Relaxed structures: SrCaAl4O8

One point defect at a time was put into SrCaAl4O8: O vacancy (site 2 of 3); O vacancy (site 3 of 3); Al interstitial. The perfect cell has 42 atoms. Its lattice was held, and the atoms relaxed.

SrCaAl4O8 (Imm2), relaxed in HSE06:
{"group": "Imm2", "cell": {"a": 8.009, "b": 8.929, "c": 4.997}, "sites": [["Al", "8e", 0.208, 0.1664, 0.9826], ["Ca", "2a", 0, 0, 0.4565], ["O", "4c", 0.1982, 0.5, 0.5956], ["O", "4d", 0, 0.169, 0.0849], ["O", "8e", 0.2132, 0.1698, 0.6303], ["Sr", "2b", 0, 0.5, 0.0035]]}

SrCaAl4O8 (Imm2), relaxed in PBEsol:
{"group": "Imm2", "cell": {"a": 7.963, "b": 8.92, "c": 4.981}, "sites": [["Al", "8e", 0.2094, 0.3338, 0.9823], ["Ca", "2b", 0, 0.5, 0.4564], ["O", "4c", 0.1939, 0, 0.5971], ["O", "4d", 0, 0.3311, 0.089], ["O", "8e", 0.2127, 0.3327, 0.6271], ["Sr", "2a", 0, 0, 0.0072]]}

SrCaAl4O8 (Imm2), relaxed in r2SCAN+D3(BJ):
{"group": "Imm2", "cell": {"a": 7.95, "b": 8.9, "c": 4.963}, "sites": [["Al", "8e", 0.2089, 0.3337, 0.9822], ["Ca", "2b", 0, 0.5, 0.4575], ["O", "4c", 0.1951, 0, 0.5946], ["O", "4d", 0, 0.3309, 0.0871], ["O", "8e", 0.2125, 0.3315, 0.6278], ["Sr", "2a", 0, 0, 0.0121]]}

A neutral O vacancy (site 2 of 3) in SrCaAl4O8 (Imm2), 42-atom cell, relaxed in HSE06:
41
Lattice="-8.0088 0 0 0 -8.929 0 4.0044 4.4645 7.4951" pbc="T T T"
Sr 0 -8.88 0.023
Al -6.284 -5.959 0.145
Al -1.724 -5.959 0.145
Al -6.353 -2.968 0.066
Al -1.656 -2.968 0.066
Ca -4.004 -0.105 0.164
O -6.354 -2.928 1.829
O -1.654 -2.928 1.829
O -6.023 -5.987 1.881
O -1.986 -5.987 1.881
O -4.004 -1.65 2.018
O -6.293 0.036 1.982
O -1.716 0.036 1.982
Sr -4.004 -4.348 2.524
Al -5.656 -1.492 2.569
Al -2.353 -1.492 2.569
Al -5.4 1.451 2.617
Al -2.609 1.451 2.617
Ca 0 -4.464 2.696
O -5.681 -1.528 4.329
O -2.328 -1.528 4.329
O -2.315 1.496 4.367
O 2.315 1.496 4.367
O 0 -5.978 4.532
O -2.408 -4.453 4.523
O 2.408 -4.453 4.523
O 0 -2.943 4.543
Sr 0 0.063 4.96
Al -1.657 -2.967 5.077
Al 1.657 -2.967 5.077
Al -1.671 2.973 5.052
Al 1.671 2.973 5.052
Ca -4.004 -0.017 5.279
O -1.694 -2.94 6.836
O 1.694 -2.94 6.836
O -1.68 2.939 6.818
O 1.68 2.939 6.818
O -1.624 0.001 6.986
O 1.624 0.001 6.986
O -4.004 1.552 7.037
O -4.004 -1.519 7.323

A neutral O vacancy (site 2 of 3) in SrCaAl4O8 (Imm2), 42-atom cell, relaxed in PBEsol:
41
Lattice="-7.9628 0 0 0 -8.92 0 3.9814 4.46 7.471" pbc="T T T"
Sr 0 -8.877 0.001
Al -6.234 -5.95 0.145
Al -1.728 -5.95 0.145
Al -6.305 -2.967 0.068
Al -1.658 -2.967 0.068
Ca -3.981 -0.101 0.167
O -6.32 -2.949 1.84
O -1.643 -2.949 1.84
O -5.987 -5.959 1.894
O -1.975 -5.959 1.894
O -3.981 -1.646 1.993
O -6.29 0.04 1.966
O -1.672 0.04 1.966
Sr -3.981 -4.331 2.504
Al -5.636 -1.486 2.562
Al -2.326 -1.486 2.562
Al -5.369 1.445 2.606
Al -2.594 1.445 2.606
Ca 0 -4.472 2.68
O -5.648 -1.504 4.332
O -2.315 -1.504 4.332
O -2.31 1.473 4.368
O 2.31 1.473 4.368
O 0 -5.978 4.498
O -5.531 -4.448 4.506
O -2.432 -4.448 4.506
O 0 -2.954 4.499
Sr 0 0.07 4.923
Al -1.674 2.972 5.036
Al 1.674 2.972 5.036
Al -1.654 -2.968 5.062
Al 1.654 -2.968 5.062
Ca -3.981 -0.02 5.268
O -1.672 -2.957 6.83
O 1.672 -2.957 6.83
O -1.669 2.959 6.81
O 1.669 2.959 6.81
O -1.581 0.002 6.951
O 1.581 0.002 6.951
O -3.981 1.551 6.998
O -3.981 -1.512 7.281

A neutral O vacancy (site 2 of 3) in SrCaAl4O8 (Imm2), 42-atom cell, relaxed in r2SCAN:
41
Lattice="-7.9904 0 0 0 -8.927 0 3.9952 4.4635 7.478" pbc="T T T"
Al -6.267 -5.957 0.144
Al -1.723 -5.957 0.144
Al -6.334 -2.968 0.068
Al -1.656 -2.968 0.068
Ca -3.995 -0.097 0.165
O -6.341 -2.934 1.832
O -1.65 -2.934 1.832
O -6.022 -5.98 1.885
O -1.968 -5.98 1.885
O -3.995 -1.646 2.008
O -6.287 0.039 1.98
O -1.703 0.039 1.98
Sr -3.995 -4.34 2.498
Al -5.647 -1.49 2.564
Al -2.343 -1.49 2.564
Al -5.388 1.454 2.611
Al -2.603 1.454 2.611
Ca 0 -4.477 2.681
O -5.666 -1.523 4.326
O -2.324 -1.523 4.326
O -2.316 1.491 4.365
O 2.316 1.491 4.365
O 0 -5.982 4.519
O -5.575 -4.453 4.517
O -2.415 -4.453 4.517
O 0 -2.948 4.522
Sr 0 0.062 4.92
Al -1.671 2.972 5.044
Al 1.671 2.972 5.044
Al -1.655 -2.969 5.066
Al 1.655 -2.969 5.066
Ca -3.995 -0.02 5.27
O -1.683 -2.943 6.826
O 1.683 -2.943 6.826
O -1.676 2.945 6.81
O 1.676 2.945 6.81
O -1.61 0.002 6.971
O 1.61 0.002 6.971
O -3.995 1.554 7.019
O -3.995 -1.514 7.293
Sr -3.995 -4.426 7.473

A neutral O vacancy (site 2 of 3) in SrCaAl4O8 (Imm2), 42-atom cell, relaxed in r2SCAN+D3(BJ):
41
Lattice="-7.9504 0 0 0 -8.9004 0 3.9752 4.4502 7.4452" pbc="T T T"
Al -6.231 -5.938 0.143
Al -1.72 -5.938 0.143
Al -6.297 -2.959 0.069
Al -1.653 -2.959 0.069
Ca -3.975 -0.09 0.166
O -6.309 -2.932 1.83
O -1.641 -2.932 1.83
O -5.996 -5.957 1.884
O -1.955 -5.957 1.884
O -3.975 -1.637 1.995
O -6.272 0.041 1.974
O -1.679 0.041 1.974
Sr -3.975 -4.323 2.474
Al -5.624 -1.484 2.553
Al -2.326 -1.484 2.553
Al -5.361 1.448 2.599
Al -2.589 1.448 2.599
Ca 0 -4.474 2.66
O -5.637 -1.512 4.313
O -2.313 -1.512 4.313
O -2.309 1.481 4.35
O 2.309 1.481 4.35
O 0 -5.968 4.492
O -5.531 -4.441 4.502
O -2.42 -4.441 4.502
O 0 -2.946 4.494
Sr 0 0.062 4.876
Al -1.649 -2.962 5.044
Al 1.649 -2.962 5.044
Al -1.667 2.964 5.022
Al 1.667 2.964 5.022
Ca -3.975 -0.022 5.248
O -1.67 -2.939 6.802
O 1.67 -2.939 6.802
O -1.666 2.943 6.785
O 1.666 2.943 6.785
O -1.586 0.003 6.941
O 1.586 0.003 6.941
O -3.975 1.553 6.986
O -3.975 -1.503 7.255
Sr -3.975 -4.418 7.42

A neutral O vacancy (site 3 of 3) in SrCaAl4O8 (Imm2), 42-atom cell, relaxed in HSE06:
41
Lattice="-8.0088 0 0 0 -8.929 0 4.0044 4.4645 7.4951" pbc="T T T"
Al -6.373 -5.957 0.091
Al -6.355 -2.989 0.077
Al -1.669 -2.966 0.087
Ca -4.08 -0.066 0.25
O -1.745 -5.991 1.779
O -6.324 -2.951 1.836
O -1.683 -2.947 1.848
O -6.298 -5.975 1.852
O -6.397 -0.008 2.004
O -1.603 -0.01 1.971
O -4.012 -7.468 2.056
O -4.008 -1.57 2.083
Sr -3.988 -4.445 2.495
Al -2.34 1.481 2.545
Al -5.679 -1.505 2.596
Al -2.332 -1.491 2.579
Al -5.668 1.489 2.589
Ca -0.014 -4.458 2.72
O -2.268 -1.517 4.338
O 2.287 -1.479 4.343
O -2.281 1.518 4.308
O -5.685 1.561 4.346
O -2.376 -4.464 4.494
O 0.023 -5.972 4.555
O 2.461 -4.406 4.634
O 0.035 -2.971 4.658
Sr 0.016 0.003 5.002
Al -1.649 -2.977 5.097
Al -1.644 2.97 5.056
Al 1.679 3.016 5.101
Al 1.699 -2.905 5.224
Ca -3.998 0.014 5.207
O -1.699 2.928 6.822
O -1.754 -2.972 6.857
O 1.679 2.971 6.867
O -1.619 -0.011 7
O 1.57 0.034 7.007
O -4.012 1.565 7.048
O -4.03 -1.485 7.066
Al 2.273 -1.531 7.486
Sr -3.945 4.402 7.462

A neutral O vacancy (site 3 of 3) in SrCaAl4O8 (Imm2), 42-atom cell, relaxed in PBEsol:
41
Lattice="-7.9628 0 0 0 -8.92 0 3.9814 4.46 7.471" pbc="T T T"
Al -6.327 -5.951 0.093
Al -6.309 -2.989 0.079
Al -1.671 -2.964 0.089
Ca -4.051 -0.062 0.249
O -1.731 -5.957 1.794
O -6.291 -2.972 1.846
O -6.264 -5.947 1.864
O -1.669 -2.963 1.859
O -3.988 -7.463 2.03
O -6.394 -0.008 1.991
O -1.562 -0.007 1.952
O -3.986 -1.569 2.056
Sr -3.969 -4.437 2.473
Al -2.315 1.48 2.54
Al -5.658 -1.503 2.59
Al -2.308 -1.485 2.571
Al -5.647 1.485 2.584
Ca -0.016 -4.456 2.711
O -2.257 -1.493 4.339
O 2.276 -1.455 4.346
O -2.271 1.492 4.311
O 2.318 1.537 4.35
O 0.024 -5.972 4.52
O -2.396 -4.461 4.473
O -5.478 -4.399 4.615
O 0.036 -2.979 4.619
Sr 0.016 0.008 4.967
Al -1.644 2.967 5.042
Al -1.649 -2.976 5.081
Al 1.682 3.016 5.086
Al 1.698 -2.905 5.215
Ca -3.973 0.012 5.194
O -1.684 2.945 6.816
O -1.737 -2.99 6.851
O 1.667 2.993 6.86
O -4.011 -1.491 7.026
O -1.583 -0.014 6.966
O 1.525 0.034 6.981
O -3.99 1.565 7.005
Sr -3.919 4.395 7.418
Al 2.24 -1.533 7.467

A neutral O vacancy (site 3 of 3) in SrCaAl4O8 (Imm2), 42-atom cell, relaxed in r2SCAN:
41
Lattice="-7.9904 0 0 0 -8.927 0 3.9952 4.4635 7.478" pbc="T T T"
Al -6.356 -5.956 0.092
Al -6.336 -2.99 0.078
Al -1.668 -2.966 0.088
Ca -4.065 -0.06 0.245
O -1.736 -5.984 1.782
O -6.311 -2.957 1.839
O -6.287 -5.968 1.855
O -1.677 -2.95 1.851
O -4.003 -7.461 2.049
O -6.394 -0.007 2.003
O -1.59 -0.009 1.97
O -3.999 -1.565 2.071
Sr -3.984 -4.448 2.467
Al -2.33 1.482 2.543
Al -5.669 -1.504 2.59
Al -2.325 -1.49 2.574
Al -5.66 1.488 2.586
Ca -0.016 -4.458 2.71
O -2.268 -1.512 4.335
O 2.285 -1.474 4.338
O -2.278 1.512 4.307
O -5.668 1.555 4.344
O 0.023 -5.974 4.54
O -2.382 -4.464 4.487
O 2.465 -4.404 4.627
O 0.034 -2.972 4.639
Sr 0.015 0.007 4.963
Al -1.643 2.969 5.048
Al -1.649 -2.977 5.086
Al 1.68 3.016 5.091
Al 1.697 -2.904 5.215
Ca -3.988 0.013 5.193
O -1.746 -2.976 6.848
O -1.69 2.932 6.814
O 1.674 2.975 6.857
O -4.022 -1.488 7.044
O -1.606 -0.013 6.985
O 1.557 0.034 6.994
O -4.002 1.564 7.027
Sr -3.936 4.402 7.421
Al 2.26 -1.533 7.469

A neutral O vacancy (site 3 of 3) in SrCaAl4O8 (Imm2), 42-atom cell, relaxed in r2SCAN+D3(BJ):
41
Lattice="-7.9504 0 0 0 -8.9004 0 3.9752 4.4502 7.4452" pbc="T T T"
Al -6.32 -5.939 0.093
Al -6.3 -2.981 0.08
Al -1.664 -2.96 0.089
Ca -4.036 -0.053 0.238
O -1.724 -5.959 1.78
O -6.28 -2.955 1.837
O -1.669 -2.947 1.848
O -6.259 -5.944 1.853
O -3.983 -7.434 2.034
O -6.381 -0.006 2.001
O -1.571 -0.006 1.959
O -3.981 -1.555 2.057
Sr -3.966 -4.436 2.439
Al -2.315 1.478 2.533
Al -5.647 -1.498 2.58
Al -2.31 -1.483 2.563
Al -5.636 1.483 2.575
Ca -0.017 -4.447 2.696
O -2.256 -1.501 4.32
O 2.275 -1.465 4.326
O -5.635 1.544 4.332
O -2.268 1.501 4.294
O 0.024 -5.96 4.516
O -2.384 -4.452 4.469
O -5.481 -4.391 4.612
O 0.035 -2.969 4.612
Sr 0.016 0.009 4.924
Al -1.638 2.96 5.027
Al -1.644 -2.969 5.063
Al 1.677 3.007 5.069
Al 1.691 -2.897 5.196
Ca -3.966 0.011 5.169
O -1.731 -2.972 6.823
O -1.679 2.929 6.79
O 1.666 2.972 6.833
O -4.003 -1.492 7.008
O -1.585 -0.014 6.956
O 1.534 0.032 6.967
O -3.982 1.555 6.992
Al 2.242 -1.532 7.437
Sr -3.919 4.392 7.37

A neutral Al interstitial in SrCaAl4O8 (Imm2), 42-atom cell, spin-polarized, relaxed in HSE06:
43
Lattice="-8.0088 0 0 0 -8.929 0 4.0044 4.4645 7.4951" pbc="T T T"
Al -6.375 -2.936 0.081
Al -1.657 -2.934 0.081
Al -6.342 -5.94 0.156
Al -1.691 -5.94 0.157
Ca -4.017 -0.016 0.231
O -6.371 -2.967 1.845
O -1.657 -2.963 1.845
O -5.964 -5.928 1.885
O -2.069 -5.928 1.886
Al -0.012 0.759 1.865
O -4.016 -1.732 1.991
O -6.404 -0.08 2.136
O -1.629 -0.077 2.137
Sr -4.016 -4.375 2.338
O -4.018 1.092 2.292
Ca -0.012 -4.503 2.603
Al -5.633 -1.58 2.615
Al -2.398 -1.579 2.615
Al -5.644 1.481 2.715
Al -2.392 1.481 2.715
O -5.614 -1.541 4.362
O -2.417 -1.54 4.363
O -0.012 -2.821 4.482
O -2.308 1.558 4.459
O 2.284 1.558 4.459
O -0.012 -5.711 4.574
O -2.459 -4.429 4.586
O 2.434 -4.429 4.586
Al -1.643 -2.934 5.068
Al 1.619 -2.934 5.068
Sr -0.012 -0.021 5.141
Al -1.625 3.024 5.092
Al 1.601 3.024 5.092
Ca -4.016 0.048 5.26
Sr -4.017 -4.657 6.549
O -1.689 -2.877 6.813
O 1.666 -2.876 6.813
O -1.667 2.972 6.846
O 1.642 2.972 6.846
O -1.603 0.038 7.047
O 1.579 0.039 7.049
O -4.016 1.707 7.003
O -4.016 -1.13 7.313

A neutral Al interstitial in SrCaAl4O8 (Imm2), 42-atom cell, spin-polarized, relaxed in PBEsol:
43
Lattice="-7.9628 0 0 0 -8.92 0 3.9814 4.46 7.471" pbc="T T T"
Al -6.327 -2.945 0.07
Al -1.658 -2.945 0.071
Al -6.29 -5.936 0.166
Al -1.696 -5.937 0.166
Ca -3.993 -0.022 0.228
O -6.345 -2.987 1.845
O -1.639 -2.985 1.845
O -5.879 -5.918 1.897
O -2.107 -5.92 1.897
O -3.993 -1.756 1.938
Al -0.013 0.861 1.855
O -6.406 -0.078 2.079
O -1.585 -0.075 2.082
O -3.997 0.988 2.341
Sr -3.993 -4.344 2.371
Ca -0.011 -4.497 2.572
Al -5.609 -1.571 2.586
Al -2.377 -1.571 2.587
Al -5.615 1.463 2.727
Al -2.38 1.463 2.727
O -5.571 -1.516 4.344
O -2.415 -1.517 4.345
O -0.012 -2.787 4.435
O -0.011 -5.645 4.546
O -2.27 1.523 4.477
O 2.246 1.523 4.478
O -5.5 -4.426 4.567
O -2.485 -4.426 4.566
Al -1.644 -2.933 5.041
Al 1.621 -2.933 5.041
Sr -0.011 -0.049 5.093
Al -1.62 3.027 5.079
Al 1.598 3.027 5.08
Ca -3.993 0.049 5.245
Sr -3.991 -4.66 6.572
O -1.687 -2.9 6.797
O 1.661 -2.898 6.797
O -1.65 2.987 6.841
O 1.628 2.989 6.843
O -1.566 0.027 7.003
O 1.542 0.027 7.006
O -3.992 1.725 6.951
O -3.993 -1.061 7.34

A neutral Al interstitial in SrCaAl4O8 (Imm2), 42-atom cell, spin-polarized, relaxed in r2SCAN:
43
Lattice="-7.9904 0 0 0 -8.927 0 3.9952 4.4635 7.478" pbc="T T T"
Al -6.358 -2.935 0.081
Al -1.656 -2.935 0.081
Al -6.32 -5.935 0.156
Al -1.694 -5.936 0.157
Ca -4.009 -0.017 0.233
O -6.364 -2.973 1.847
O -1.646 -2.97 1.847
O -5.941 -5.923 1.884
O -2.072 -5.924 1.886
Al -0.012 0.774 1.89
O -4.006 -1.738 1.975
O -6.388 -0.084 2.089
O -1.627 -0.081 2.088
O -4.009 1.072 2.309
Sr -4.005 -4.369 2.351
Ca -0.011 -4.508 2.594
Al -5.623 -1.579 2.6
Al -2.39 -1.577 2.6
Al -5.637 1.477 2.711
Al -2.381 1.477 2.711
O -5.604 -1.529 4.35
O -2.408 -1.527 4.349
O -0.012 -2.82 4.462
O -2.296 1.549 4.457
O 2.271 1.548 4.458
O -0.013 -5.701 4.567
O -2.464 -4.426 4.571
O 2.438 -4.428 4.571
Al -1.643 -2.933 5.051
Al 1.619 -2.934 5.052
Sr -0.011 -0.021 5.119
Al -1.627 3.026 5.084
Al 1.601 3.025 5.084
Ca -4.006 0.052 5.243
Sr -4.009 -4.643 6.566
O -1.689 -2.883 6.8
O 1.666 -2.883 6.8
O -1.663 2.978 6.839
O 1.637 2.977 6.839
O -1.594 0.039 7.028
O 1.569 0.038 7.031
O -4.007 1.704 6.98
O -4.007 -1.133 7.299

A neutral Al interstitial in SrCaAl4O8 (Imm2), 42-atom cell, spin-polarized, relaxed in r2SCAN+D3(BJ):
43
Lattice="-7.9504 0 0 0 -8.9004 0 3.9752 4.4502 7.4452" pbc="T T T"
Al -6.323 -2.929 0.08
Al -1.651 -2.929 0.08
Al -6.282 -5.918 0.156
Al -1.692 -5.918 0.156
Ca -3.987 -0.014 0.234
O -6.34 -2.969 1.842
O -1.634 -2.969 1.842
O -5.905 -5.907 1.882
O -2.068 -5.908 1.882
Al -0.012 0.788 1.892
O -3.987 -1.742 1.953
O -6.359 -0.085 2.052
O -1.615 -0.084 2.052
Sr -3.987 -4.351 2.338
O -3.988 1.049 2.319
Ca -0.012 -4.506 2.575
Al -5.598 -1.573 2.582
Al -2.375 -1.573 2.582
Al -5.613 1.468 2.706
Al -2.363 1.468 2.706
O -5.575 -1.515 4.329
O -2.399 -1.515 4.329
O -0.012 -2.802 4.43
O -2.274 1.535 4.449
O 2.25 1.535 4.449
O -5.511 -4.414 4.549
O -2.463 -4.414 4.549
O -0.012 -5.664 4.553
Al -1.637 -2.924 5.024
Al 1.614 -2.925 5.024
Sr -0.012 -0.026 5.087
Al -1.621 3.02 5.066
Al 1.597 3.02 5.065
Ca -3.987 0.053 5.216
Sr -3.987 -4.623 6.554
O -1.679 -2.879 6.771
O 1.655 -2.88 6.771
O -1.655 2.976 6.817
O 1.63 2.975 6.817
O -3.987 1.701 6.943
O -1.573 0.037 7
O 1.549 0.037 7.001
O -3.987 -1.122 7.273
